Relaxed structures from a DFT study of interstitial H in HfZrO4 (P21)

They can include metastable forms and reference structures, such as a clean host or a free molecule. Learned potentials proposed many of the starting structures, and made any amorphous part.

A periodic cell (HHf32O128Zr32, charge -3), relaxed in r2SCAN:
193
Lattice="10.1016 -10.1551 -0.0009 -10.1016 -10.1551 0.0009 -10.097 0 -10.5312" pbc="T T T"
Hf -8.977 -15.203 -10.39
Hf -19.022 -10.14 -10.365
Hf -13.97 -10.13 -10.368
Hf -8.934 -10.13 -10.354
Hf -13.991 -5.053 -10.37
Hf -8.944 -5.054 -10.375
Hf -3.88 -10.163 -10.342
O -2.962 -7.147 -9.899
O -7.883 -17.015 -9.832
O -2.882 -12.001 -9.849
O -12.907 -11.851 -9.791
O -7.902 -11.937 -9.835
O -7.931 -6.864 -9.831
O -12.948 -6.838 -9.826
O -7.888 -1.804 -9.843
O -10.332 -13.912 -9.35
O -10.309 -3.785 -9.37
O -5.267 -13.955 -9.347
O -15.335 -8.862 -9.331
O -10.305 -8.851 -9.329
O -5.283 -8.909 -9.302
O -0.183 -8.864 -9.293
O -5.249 -3.792 -9.34
O -10.258 -16.471 -9.128
O -5.233 -16.481 -9.129
O -15.316 -11.404 -9.117
O -10.26 -11.372 -9.117
O -5.244 -11.43 -9.122
O -0.181 -11.409 -9.141
O -5.233 -6.37 -9.113
O -10.293 -6.326 -9.135
O -12.965 -14.587 -8.724
O -7.926 -19.59 -8.609
O -7.964 -14.506 -8.622
O -2.913 -14.518 -8.626
O -2.937 -9.525 -8.558
O -12.99 -9.397 -8.597
O -7.948 -9.429 -8.608
O -7.948 -4.368 -8.624
Zr -8.913 -17.75 -8.075
Zr -13.97 -12.712 -8.131
Zr -8.921 -12.663 -8.071
Zr -3.866 -12.676 -8.065
Zr -13.97 -7.576 -8.062
Zr -8.929 -7.587 -8.056
Zr -3.889 -7.633 -8.059
Zr -8.917 -2.521 -8.085
Zr -11.279 -15.201 -7.762
Zr -6.2 -5.056 -7.786
Zr -11.297 -5.045 -7.758
Zr -6.252 -15.207 -7.745
Zr -16.321 -10.134 -7.734
Zr -11.301 -10.125 -7.728
Zr -6.241 -10.146 -7.725
Zr -1.177 -10.131 -7.737
O -7.203 -17.047 -7.186
O -12.26 -11.987 -7.206
O -7.216 -11.98 -7.187
O -2.156 -11.977 -7.212
O -12.261 -6.892 -7.176
O -7.212 -6.904 -7.199
O -2.15 -6.905 -7.239
O -7.221 -1.805 -7.196
O -9.92 -13.937 -6.681
O -4.883 -13.946 -6.688
O -14.965 -8.863 -6.665
O -9.93 -8.863 -6.666
O -4.888 -8.882 -6.658
O 0.193 -8.865 -6.663
O -9.93 -3.8 -6.744
O -4.848 -3.803 -6.695
O -9.906 -16.477 -6.477
O -4.853 -16.48 -6.469
O -14.963 -11.418 -6.478
O -9.912 -11.401 -6.462
O -4.862 -11.41 -6.451
O 0.191 -11.41 -6.462
O -9.901 -6.323 -6.487
O -4.862 -6.33 -6.465
O -7.262 -14.473 -5.976
O -2.209 -14.465 -6.032
O -7.265 -9.4 -5.971
O -2.205 -9.379 -5.975
O 2.862 -9.393 -5.96
O -7.245 -4.307 -5.994
O -2.207 -4.329 -6.005
O -12.303 -9.404 -5.942
Hf -1.179 -7.591 -5.462
Hf -6.235 -2.527 -5.451
Hf -6.207 -17.743 -5.426
Hf -11.287 -12.668 -5.449
Hf -6.21 -12.683 -5.415
Hf -1.182 -12.69 -5.431
Hf -11.259 -7.565 -5.413
Hf -6.23 -7.601 -5.442
Hf -8.938 -15.199 -5.107
Hf -3.86 -15.202 -5.085
Hf -13.99 -10.154 -5.1
Hf -8.933 -10.139 -5.084
Hf -3.872 -10.144 -5.078
Hf 1.182 -10.144 -5.096
Hf -3.885 -5.052 -5.116
Hf -8.931 -5.049 -5.113
O -7.903 -11.94 -4.571
O -2.824 -11.877 -4.574
O 2.22 -11.918 -4.565
O -7.888 -6.861 -4.568
O -2.846 -6.84 -4.59
O 2.214 -6.833 -4.569
O -2.882 -1.832 -4.606
O -2.838 -16.993 -4.545
O -0.052 -13.848 -4.195
O -5.245 -13.962 -4.096
O -10.278 -8.852 -4.072
O -5.251 -8.868 -4.068
O 4.86 -8.851 -4.054
O -0.183 -8.837 -4.09
O -5.251 -3.79 -4.087
O -0.213 -3.773 -4.087
O -5.215 -16.481 -3.858
O -0.179 -16.442 -3.903
O -10.305 -11.378 -3.86
O 4.857 -11.409 -3.871
O -5.226 -6.326 -3.875
O -0.189 -6.308 -3.881
O -5.199 -11.426 -3.831
O -0.171 -11.367 -3.849
O -2.774 -14.36 -3.508
O -7.97 -14.502 -3.356
O -2.871 -9.36 -3.372
O -2.904 -4.359 -3.361
O -2.969 -19.721 -3.336
O 2.179 -14.524 -3.349
O -7.932 -9.451 -3.345
O 2.161 -9.418 -3.345
Zr -3.83 -17.772 -2.752
Zr 1.142 -12.714 -2.81
Zr -8.94 -12.646 -2.799
Zr -8.944 -7.569 -2.813
Zr -3.874 -7.584 -2.809
Zr 1.17 -7.577 -2.817
Zr -3.868 -2.509 -2.81
Zr -3.759 -12.742 -2.741
Zr -6.268 -15.245 -2.486
Zr -6.228 -10.162 -2.465
Zr -1.167 -10.059 -2.488
Zr 3.864 -10.145 -2.469
Zr -6.242 -5.071 -2.475
Zr -1.196 -5.041 -2.482
Zr -11.304 -10.043 -2.433
O -1.833 -17.709 -2.157
Zr -1.399 -15.468 -2.244
H -3.198 -15.985 -1.953
O -2.153 -1.842 -1.958
O -7.227 -11.972 -1.932
O 2.888 -11.994 -1.943
O -2.168 -11.755 -1.929
O -7.171 -6.93 -1.948
O -2.162 -6.882 -1.937
O 2.835 -6.927 -1.915
O -4.957 -13.992 -1.489
O 0.106 -13.972 -1.39
O -4.852 -8.883 -1.419
O 5.249 -8.905 -1.374
O 0.197 -8.837 -1.392
O -4.88 -3.802 -1.42
O 0.157 -3.781 -1.429
O 0.318 -16.526 -1.25
O -9.815 -8.907 -1.35
O -9.908 -11.411 -1.209
O -4.856 -11.433 -1.156
O 0.219 -11.383 -1.217
O 5.237 -11.427 -1.2
O 5.084 -6.4 -1.152
O -4.849 -6.338 -1.196
O 0.174 -6.307 -1.213
O -2.455 -14.03 -0.913
O 2.826 -14.485 -0.712
O -7.212 -9.429 -0.677
O 2.849 -9.443 -0.7
O -2.204 -9.338 -0.692
O -2.217 -4.325 -0.717
O 2.799 -4.325 -0.722
O 7.962 -9.583 -0.612
Hf -1.166 -17.757 -0.211
Hf -6.211 -12.731 -0.182
Hf 3.856 -12.689 -0.19
Hf -1.179 -12.609 -0.221
Hf -6.236 -7.613 -0.181
Hf -1.181 -7.576 -0.168
Hf -1.19 -2.504 -0.2
Hf 3.837 -7.639 -0.127
Hf -3.669 -15.417 -0.008

A periodic cell (HHf16O64Zr16, charge -3), relaxed in r2SCAN:
97
Lattice="-0.0046 0 10.5321 10.0993 0 5.2652 -0.0023 10.1551 5.266" pbc="T T T"
O 2.109 0.573 2.014
Zr 1.179 2.527 2.475
Zr 3.874 0.003 2.854
O 3.04 3.004 3.256
O 0.214 6.382 3.784
O 5.28 1.236 3.916
O 0.163 1.293 3.892
O 0.185 3.823 4.059
O 7.901 0.733 4.592
O 2.857 0.764 4.608
Hf 3.91 2.536 5.098
Hf 1.149 0.098 5.447
Hf 1.19 5.098 5.38
O 2.21 3.287 5.924
O 2.208 8.33 5.945
O 7.234 3.258 5.955
O 4.853 6.343 6.439
O 9.843 1.231 6.517
O 4.854 1.262 6.485
O 4.86 3.806 6.658
O 2.198 5.79 7.079
O 7.188 0.689 7.23
O 2.144 0.798 7.236
O 7.226 5.795 7.175
Zr 6.24 2.55 7.733
Zr 1.177 2.609 7.767
Zr 1.242 7.599 7.75
Zr 6.219 7.617 7.752
Zr 8.957 5.104 8.007
Zr 3.853 0.03 8.093
Zr 3.864 5.078 8.091
O 2.9 3.279 8.637
O 7.947 3.261 8.608
O 7.933 8.338 8.614
O 2.903 8.365 8.633
O 0 6.485 8.953
O 5.192 6.324 9.108
O 0.185 1.318 9.159
O 5.231 1.291 9.162
O 5.308 3.806 9.29
O 0.244 3.898 9.336
O 0.183 8.933 9.386
O 5.223 8.853 9.402
O 2.624 6.006 9.595
O 7.919 5.838 9.794
O 2.897 0.688 9.86
O 7.886 0.756 9.86
Hf 3.877 2.59 10.434
Hf 8.926 2.557 10.357
Hf 8.954 7.637 10.364
Hf 3.737 7.544 10.46
Hf 1.208 0.042 10.747
Hf 6.272 5.06 10.672
Hf 6.222 10.119 10.734
Hf 1.502 4.859 10.906
O 1.939 2.766 11.093
O 7.295 8.367 11.25
O 2.213 8.616 11.23
O 7.31 3.281 11.261
O 4.987 6.328 11.638
O 9.936 6.339 11.635
O 4.848 1.249 11.777
O 9.874 1.32 11.78
O 5.013 3.733 11.935
O 9.945 3.834 11.916
O 4.881 8.864 12.009
O 9.94 8.858 11.978
O 2.53 6.387 12.112
O 7.264 5.792 12.436
O 7.203 0.676 12.477
H 1.734 4.441 12.772
Zr 1.192 7.709 12.938
Zr 6.22 7.578 13.018
Zr 6.262 2.517 13.052
Zr 3.705 4.949 13.101
Zr 8.945 5.09 13.311
Zr 8.912 10.134 13.35
Zr 8.915 0.034 13.374
O 7.991 3.222 13.883
O 7.9 8.348 13.91
O 2.858 8.402 13.902
O 5.225 6.339 14.361
O 5.27 3.793 14.585
O 0.178 8.945 14.635
O 5.221 8.887 14.637
O 2.811 5.795 14.943
O 7.879 5.799 15.107
Hf 8.971 2.579 15.646
Hf 3.856 7.576 15.574
Hf 8.947 7.577 15.619
Hf 6.19 5.078 15.928
Hf 6.206 10.139 15.988
O 7.245 8.333 16.502
O 10.033 6.322 16.973
O 9.826 3.767 17.167
O 4.872 8.875 17.245
O 9.886 8.921 17.214

A periodic cell (HHf16O64Zr16, charge +1), relaxed in HSE06:
97
Lattice="-0.0046 0 10.5321 10.0993 0 5.2652 -0.0023 10.1551 5.266" pbc="T T T"
O 2.161 0.706 1.924
Zr 1.203 2.544 2.452
Zr 3.86 0.024 2.823
O 2.898 3.256 3.324
O 0.138 1.303 3.826
O 0.191 6.371 3.832
O 5.246 1.283 3.864
O 0.229 3.857 4.031
O 2.879 5.813 4.534
O 7.917 0.744 4.564
O 2.863 0.76 4.554
Hf 3.892 2.561 5.088
Hf 1.202 0.002 5.424
Hf 6.231 0.006 5.44
Hf 1.208 5.109 5.426
O 2.195 3.285 5.959
O 7.255 3.28 5.972
O 2.195 8.345 5.956
O 9.934 1.27 6.434
O 4.874 1.286 6.49
O 4.875 6.363 6.461
O 4.879 3.825 6.66
O 2.166 0.727 7.184
O 7.243 0.726 7.237
O 2.194 5.813 7.176
O 7.233 5.805 7.178
Zr 1.206 2.552 7.724
Zr 6.245 2.565 7.722
Zr 1.207 7.622 7.731
Zr 6.246 7.623 7.725
Zr 8.935 5.099 8.032
Zr 3.875 0.013 8.055
Zr 3.887 5.097 8.052
O 7.952 3.241 8.613
O 2.892 3.26 8.592
O 7.932 8.335 8.603
O 2.883 8.351 8.609
O 0.188 1.284 9.092
O 0.191 6.364 9.109
O 5.246 6.361 9.106
O 5.284 1.27 9.153
O 0.204 3.825 9.303
O 5.252 3.822 9.3
O 0.18 8.916 9.313
O 5.242 8.903 9.324
O 2.89 0.748 9.815
O 2.874 5.818 9.807
O 7.937 5.795 9.81
O 7.956 0.649 9.913
Hf 8.931 7.608 10.348
Hf 3.885 2.565 10.352
Hf 8.992 2.671 10.357
Hf 3.885 7.619 10.359
H 8.525 0.332 10.632
Hf 1.208 0.001 10.672
Hf 1.192 5.088 10.688
Hf 6.243 5.081 10.689
O 2.205 3.284 11.229
O 7.26 3.271 11.227
O 2.192 8.367 11.224
O 7.261 8.371 11.234
O 9.872 1.271 11.685
O 4.878 6.354 11.723
O 9.928 6.359 11.731
O 4.819 1.285 11.771
O 4.895 3.814 11.926
O 9.935 3.828 11.92
O 4.881 8.896 11.945
O 9.946 8.888 11.924
O 7.206 0.698 12.438
O 2.184 5.817 12.438
O 7.238 5.805 12.437
Zr 6.251 2.546 12.997
Zr 1.181 7.637 12.98
Zr 6.248 7.621 12.989
Zr 8.969 10.136 13.236
Zr 3.878 5.082 13.3
Zr 8.927 5.099 13.322
Zr 8.911 0.007 13.357
O 7.944 8.336 13.849
O 7.944 3.262 13.858
O 2.865 8.357 13.86
O 5.237 6.351 14.363
O 5.251 3.82 14.571
O 0.179 8.902 14.58
O 5.217 8.885 14.584
O 7.918 5.813 15.074
Hf 8.937 2.556 15.613
Hf 3.858 7.598 15.604
Hf 8.916 7.612 15.609
Hf 6.228 5.086 15.951
Hf 6.084 10.128 16.012
O 7.227 8.361 16.486
O 9.917 6.357 16.99
O 9.93 3.812 17.196
O 4.851 8.899 17.211
O 9.899 8.907 17.192

A periodic cell (HHf16O64Zr16, net moment 1 μB), relaxed in HSE06:
97
Lattice="-0.0046 0 10.5321 10.0993 0 5.2652 -0.0023 10.1551 5.266" pbc="T T T"
O 2.147 0.762 1.897
Zr 1.026 2.519 2.391
Zr 3.899 0.076 2.804
O 2.836 3.26 3.265
O 0.161 1.264 3.834
O 0.18 6.348 3.844
O 5.377 1.228 3.952
O 0.198 3.806 4.018
O 2.861 5.807 4.532
O 7.964 0.686 4.567
O 2.873 0.76 4.575
Hf 3.912 2.495 5.153
Hf 1.186 0 5.419
Hf 1.176 5.083 5.42
O 7.205 3.24 5.948
O 2.21 3.286 5.932
O 2.187 8.357 5.962
O 4.861 1.262 6.504
O 9.874 1.274 6.459
O 4.854 6.341 6.461
O 4.877 3.803 6.691
O 2.173 0.725 7.178
O 7.218 0.705 7.196
O 2.172 5.8 7.171
O 7.209 5.782 7.177
Zr 1.176 2.539 7.71
Zr 6.235 2.534 7.743
Zr 1.19 7.624 7.73
Zr 6.221 7.625 7.722
Zr 3.863 5.079 8.053
Zr 8.9 5.1 8.058
O 2.868 3.255 8.592
O 7.934 3.258 8.593
O 7.935 8.311 8.591
O 2.846 8.363 8.617
O 0.185 1.28 9.096
O 5.218 1.272 9.106
O 0.168 6.348 9.105
O 5.221 6.343 9.106
O 0.175 3.81 9.286
O 5.227 3.806 9.324
O 0.177 8.885 9.323
O 5.249 8.872 9.308
O 2.858 0.723 9.81
O 7.906 0.746 9.815
O 2.848 5.819 9.804
O 7.907 5.802 9.817
Hf 3.849 2.533 10.343
Hf 3.863 7.634 10.329
Hf 8.935 7.616 10.349
Hf 8.907 2.544 10.359
Hf 1.175 0.002 10.697
Hf 1.167 5.075 10.674
Hf 6.22 5.075 10.693
Hf 6.245 10.139 10.703
O 2.145 3.262 11.217
O 7.22 3.279 11.23
O 7.254 8.327 11.237
O 2.193 8.363 11.24
O 4.897 1.261 11.689
O 9.915 1.274 11.718
O 9.903 6.346 11.728
O 4.851 6.365 11.733
O 4.814 3.825 11.939
O 9.918 3.81 11.916
O 4.875 8.891 11.928
O 9.923 8.891 11.94
O 2.164 5.798 12.431
O 7.224 0.707 12.45
O 7.2 5.791 12.452
Zr 6.163 2.521 12.993
Zr 1.182 7.624 12.988
Zr 6.235 7.631 12.982
H 3.459 2.603 13.327
Zr 8.9 5.075 13.316
Zr 3.888 5.18 13.304
Zr 8.899 10.137 13.329
Zr 3.863 10.152 13.322
O 7.891 3.262 13.864
O 2.888 8.314 13.861
O 7.922 8.33 13.874
O 5.244 6.369 14.384
O 5.161 3.822 14.582
O 0.195 8.885 14.577
O 5.236 8.892 14.572
O 7.907 5.797 15.086
Hf 8.882 2.537 15.575
Hf 3.874 7.631 15.635
Hf 8.922 7.605 15.627
Hf 6.235 10.142 15.949
Hf 6.217 5.064 15.956
O 7.24 8.339 16.498
O 9.91 6.349 17.001
O 9.851 3.822 17.156
O 4.868 8.89 17.189
O 9.923 8.888 17.2
Zr 8.912 10.15 18.584

A periodic cell (HHf16O64Zr16, charge -1), relaxed in HSE06:
97
Lattice="-0.0046 0 10.5321 10.0993 0 5.2652 -0.0023 10.1551 5.266" pbc="T T T"
O 2.099 0.673 1.911
Zr 1.232 2.527 2.481
Zr 3.88 0.109 2.801
O 2.513 3.725 3.605
O 0.169 6.315 3.774
O 5.421 1.218 3.938
O 0.197 1.269 3.859
O 0.04 3.796 4.096
O 2.861 0.672 4.594
O 7.971 0.688 4.579
Hf 3.838 2.475 4.945
Hf 1.285 4.963 5.312
O 7.244 3.29 5.948
O 2.218 3.195 6.012
O 2.193 8.379 5.956
O 4.832 1.297 6.455
O 9.893 1.271 6.478
O 4.86 6.389 6.451
O 4.877 3.847 6.655
O 2.18 5.757 7.138
O 2.137 0.689 7.201
O 7.214 0.718 7.183
O 7.205 5.802 7.159
Zr 1.185 2.527 7.735
Zr 6.196 2.554 7.697
Zr 1.198 7.591 7.684
Zr 6.215 7.64 7.721
Zr 3.861 0.031 8.034
Zr 8.934 0.007 8.043
Zr 3.86 5.084 8.035
Zr 8.889 5.05 8.046
O 7.869 3.238 8.594
O 2.862 3.269 8.63
O 2.86 8.334 8.576
O 7.919 8.328 8.585
O 0.185 1.261 9.116
O 5.225 1.293 9.096
O 0.171 6.333 9.069
O 5.214 6.356 9.092
O 0.175 3.798 9.341
O 5.224 3.825 9.313
O 0.172 8.878 9.308
O 5.217 8.891 9.305
O 7.923 0.718 9.802
O 2.86 0.751 9.827
O 2.842 5.818 9.794
O 7.878 5.81 9.793
Hf 3.844 7.636 10.321
Hf 8.938 7.572 10.34
Hf 8.879 2.526 10.377
Hf 3.881 2.551 10.352
Hf 1.173 5.074 10.693
Hf 6.204 5.094 10.688
Hf 1.136 10.137 10.704
Hf 6.239 10.145 10.706
O 7.21 3.29 11.242
O 7.248 8.319 11.216
O 2.174 8.356 11.219
O 2.221 3.276 11.301
O 4.915 1.284 11.691
O 9.888 1.256 11.741
O 9.946 6.303 11.663
O 4.862 6.383 11.716
O 4.826 3.844 11.945
O 4.874 8.908 11.927
O 9.911 8.864 11.928
O 9.936 3.778 11.958
O 7.236 0.725 12.438
O 7.226 5.799 12.434
O 2.192 5.87 12.395
Zr 6.184 2.55 12.995
Zr 1.184 7.625 12.988
Zr 6.239 7.636 12.968
Zr 8.922 5.06 13.286
Zr 3.842 5.165 13.338
H 3.654 2.035 13.487
O 7.923 8.339 13.85
O 2.879 8.383 13.845
O 7.906 3.24 13.859
O 5.24 6.374 14.371
O 5.169 3.818 14.534
O 0.185 8.861 14.577
O 5.251 8.921 14.553
O 7.9 5.8 15.06
O 2.854 5.998 15.078
Hf 8.909 2.521 15.62
Hf 8.911 7.595 15.596
Hf 3.883 7.695 15.625
Hf 6.244 10.153 15.946
Hf 6.208 5.087 15.952
Hf 1.159 10.152 15.953
O 7.233 8.343 16.48
O 9.903 6.33 16.957
O 9.95 3.792 17.237
O 4.872 8.937 17.201
O 9.905 8.872 17.199
Zr 8.901 10.151 18.595

A periodic cell (HHf16O64Zr16, charge -2, net moment 1 μB), relaxed in HSE06:
97
Lattice="-0.0046 0 10.5321 10.0993 0 5.2652 -0.0023 10.1551 5.266" pbc="T T T"
O 2.014 0.329 2.052
Zr 1.366 2.393 2.268
O 2.869 3.276 3.441
O 0.18 6.396 3.832
O 0.209 1.306 3.864
O 5.244 1.271 3.872
O 0.141 3.888 4.114
O 7.888 0.761 4.544
O 2.863 5.789 4.532
O 2.878 0.752 4.558
Hf 3.889 2.547 5.111
Hf 1.174 0.049 5.409
Hf 1.193 5.088 5.432
O 2.159 8.245 5.904
O 2.216 3.288 6.03
O 7.269 3.274 5.991
O 4.871 6.329 6.445
O 9.767 1.212 6.516
O 4.861 1.264 6.488
O 4.884 3.797 6.728
O 2.168 0.731 7.209
O 7.184 0.69 7.214
O 2.183 5.785 7.203
O 7.238 5.79 7.188
Zr 1.174 2.561 7.748
Zr 6.236 7.6 7.714
Zr 1.214 7.663 7.697
Zr 6.227 2.526 7.769
Zr 8.941 0.023 8.068
Zr 3.86 5.065 8.102
Zr 8.958 5.067 8.065
Zr 3.883 10.138 8.067
O 7.917 3.267 8.606
O 2.92 8.298 8.595
O 7.921 8.346 8.594
O 2.841 3.223 8.709
O 0.155 1.291 9.112
O 5.239 1.267 9.139
O 5.232 6.337 9.085
O 0.173 6.399 9.1
O 0.236 3.85 9.35
O 0.186 8.917 9.309
O 5.239 8.892 9.313
O 5.193 3.791 9.39
O 7.917 0.734 9.819
O 7.913 5.812 9.809
O 2.834 5.892 9.78
O 2.963 0.565 9.854
Hf 8.968 2.554 10.34
Hf 3.869 7.617 10.36
Hf 8.928 7.616 10.354
Hf 3.75 2.477 10.474
Hf 1.171 0.025 10.712
Hf 6.249 5.03 10.703
Hf 1.185 5.17 10.738
Hf 6.233 10.153 10.711
H 1.658 1.955 10.918
O 7.229 8.341 11.213
O 2.185 8.419 11.204
O 7.299 3.26 11.253
O 2.556 3.83 11.483
O 9.912 1.3 11.748
O 4.879 6.311 11.679
O 9.924 6.344 11.725
O 4.869 1.234 11.76
O 4.868 8.865 11.938
O 9.887 8.859 11.911
O 5.01 3.777 12.034
O 9.94 3.823 11.977
O 7.221 0.7 12.443
O 7.26 5.801 12.444
O 2.177 6.022 12.462
Zr 6.282 2.524 13.044
Zr 6.223 7.584 12.988
Zr 1.163 7.711 12.996
Zr 3.759 4.99 13.232
Zr 8.905 0.02 13.331
Zr 8.946 5.105 13.331
Zr 3.881 10.151 13.329
O 2.884 8.348 13.85
O 7.964 3.278 13.896
O 7.92 8.323 13.856
O 5.203 6.316 14.324
O 5.255 3.788 14.635
O 0.165 8.929 14.575
O 5.261 8.865 14.566
O 7.906 5.821 15.087
Hf 3.871 7.581 15.579
Hf 8.916 7.641 15.601
Hf 8.965 2.563 15.657
Hf 6.214 10.15 15.947
Hf 6.229 5.064 15.96
O 7.23 8.342 16.489
O 9.886 6.386 17.009
O 10.003 3.808 17.17
O 4.862 8.864 17.19
O 9.892 8.933 17.177

A periodic cell (HHf16O64Zr16, charge -3), relaxed in HSE06:
97
Lattice="-0.0046 0 10.5321 10.0993 0 5.2652 -0.0023 10.1551 5.266" pbc="T T T"
O 1.831 0.145 2.11
Zr 1.492 2.283 2.305
Zr 3.828 0.072 2.687
O 2.769 3.419 3.534
O 0.175 6.395 3.81
O 0.2 1.327 3.875
O 5.244 1.293 3.866
O 0.08 3.922 4.182
O 2.829 0.824 4.5
O 7.893 0.767 4.544
O 2.866 5.835 4.544
Hf 3.889 2.563 5.086
Hf 6.225 0.006 5.421
Hf 1.171 0.064 5.402
Hf 1.217 5.086 5.44
O 2.133 8.213 5.873
O 7.271 3.287 5.996
O 2.235 3.298 6.075
O 4.876 6.34 6.439
O 9.777 1.224 6.509
O 4.853 1.271 6.469
O 4.879 3.802 6.722
O 2.176 0.731 7.211
O 7.186 0.686 7.203
O 2.186 5.785 7.221
O 7.237 5.792 7.195
Zr 6.21 7.619 7.714
Zr 1.221 7.699 7.69
Zr 6.21 2.53 7.779
Zr 1.194 2.569 7.772
Zr 8.955 0.035 8.049
Zr 3.851 5.042 8.126
Zr 8.959 5.043 8.061
O 7.916 3.246 8.605
O 2.926 8.293 8.581
O 7.917 8.348 8.583
O 2.843 3.208 8.763
O 0.172 1.292 9.131
O 5.238 1.251 9.115
O 5.218 6.346 9.077
O 0.175 6.411 9.088
O 0.174 8.928 9.308
O 5.247 8.91 9.289
O 5.227 3.795 9.374
O 0.235 3.853 9.373
O 7.935 0.735 9.805
O 7.893 5.812 9.806
O 2.84 5.881 9.801
O 2.985 0.486 9.898
Hf 3.873 7.639 10.329
Hf 8.913 7.597 10.339
Hf 8.963 2.56 10.36
Hf 3.714 2.399 10.589
Hf 6.233 5.027 10.697
Hf 1.193 5.152 10.757
H 1.731 1.877 10.961
O 7.21 8.332 11.193
O 2.188 8.442 11.186
O 7.303 3.279 11.264
O 2.532 3.806 11.528
O 5.012 1.218 11.705
O 4.882 6.323 11.67
O 9.93 6.334 11.709
O 9.927 1.304 11.758
O 9.832 8.841 11.878
O 4.861 8.879 11.918
O 9.954 3.819 12.014
O 5 3.778 12.053
O 7.269 0.699 12.433
O 7.266 5.808 12.447
O 2.188 6.04 12.452
Zr 6.291 2.52 13.043
Zr 6.226 7.592 12.966
Zr 1.163 7.712 12.984
Zr 3.754 5.013 13.247
Zr 8.917 0.025 13.335
Zr 8.953 5.111 13.327
Zr 3.889 10.153 13.323
O 2.89 8.345 13.828
O 7.968 3.28 13.903
O 7.917 8.329 13.853
O 5.206 6.325 14.32
O 5.276 8.86 14.533
O 5.249 3.802 14.632
O 0.163 8.916 14.558
O 7.91 5.82 15.089
Hf 3.879 7.601 15.573
Hf 8.924 7.637 15.592
Hf 8.97 2.575 15.678
Hf 6.256 10.126 15.909
Hf 6.231 5.075 15.97
Hf 1.147 10.141 15.971
O 7.231 8.323 16.485
O 9.893 6.383 16.998
O 4.845 8.874 17.148
O 10.025 3.796 17.2
O 9.892 8.935 17.168

A periodic cell (HHf16O64Zr16, net moment 1 μB), relaxed in HSE06:
97
Lattice="-0.0046 0 10.5321 10.0993 0 5.2652 -0.0023 10.1551 5.266" pbc="T T T"
O 2.175 0.683 1.917
Zr 1.213 2.535 2.429
Zr 3.871 0.015 2.828
O 2.955 3.221 3.294
O 0.146 1.266 3.823
O 5.259 1.278 3.858
O 0.198 6.367 3.876
O 0.391 3.757 3.972
O 2.877 5.795 4.532
O 2.871 0.751 4.559
O 7.924 0.756 4.568
Hf 3.897 2.561 5.075
Hf 1.195 0.007 5.422
Hf 6.237 0.009 5.44
Hf 1.167 5.105 5.405
O 2.221 3.284 5.965
O 7.256 3.276 5.973
O 2.193 8.334 5.952
O 9.935 1.259 6.436
O 4.874 1.282 6.486
O 4.859 6.352 6.454
O 4.882 3.824 6.652
O 2.168 0.723 7.186
O 7.244 0.727 7.242
O 2.173 5.809 7.162
O 7.22 5.811 7.171
Zr 1.213 2.559 7.709
Zr 6.231 2.554 7.714
Zr 1.197 7.615 7.729
Zr 6.277 7.584 7.739
Zr 3.866 5.092 8.036
Zr 3.868 0.002 8.057
Zr 8.928 5.015 8.128
O 2.905 3.248 8.591
O 7.955 3.198 8.604
O 2.87 8.352 8.609
O 7.924 8.398 8.602
O 0.203 1.293 9.103
O 0.179 6.359 9.101
O 5.183 6.362 9.089
O 5.28 1.261 9.15
O 0.218 3.828 9.279
O 5.261 3.821 9.292
O 0.181 8.895 9.321
O 5.236 8.895 9.347
O 2.893 0.74 9.819
O 2.848 5.821 9.796
O 7.799 5.966 9.781
O 7.951 0.66 9.917
Hf 3.895 2.561 10.349
Hf 9.015 2.707 10.323
Hf 8.914 7.631 10.341
Hf 3.869 7.616 10.355
H 8.518 0.367 10.647
Hf 1.176 5.088 10.692
Hf 6.23 5.096 10.685
O 2.222 3.287 11.219
O 7.276 3.315 11.232
O 2.187 8.372 11.23
O 7.268 8.406 11.261
O 9.883 1.288 11.694
O 4.87 6.357 11.719
O 9.892 6.365 11.734
O 4.825 1.279 11.769
O 4.895 3.813 11.916
O 9.958 3.84 11.91
O 9.952 8.891 11.931
O 4.88 8.896 11.955
O 7.219 0.719 12.425
O 2.189 5.806 12.441
O 7.224 5.813 12.444
Zr 6.261 2.556 12.982
Zr 1.162 7.621 12.981
Zr 6.245 7.624 12.995
Zr 8.965 10.131 13.247
Zr 3.876 5.068 13.306
Zr 8.923 5.1 13.308
Zr 8.92 0.033 13.356
O 7.958 3.257 13.855
O 2.862 8.345 13.858
O 7.938 8.337 13.861
O 5.236 6.348 14.363
O 5.275 3.817 14.566
O 0.183 8.908 14.573
O 5.21 8.876 14.593
O 7.923 5.808 15.072
Hf 8.95 2.568 15.616
Hf 3.852 7.581 15.604
Hf 8.921 7.602 15.626
Hf 1.207 10.15 15.941
Hf 6.238 5.088 15.963
Hf 6.087 10.113 16.019
O 7.23 8.362 16.487
O 9.946 6.372 16.99
O 9.935 3.795 17.148
O 4.862 8.886 17.228
O 9.898 8.917 17.196
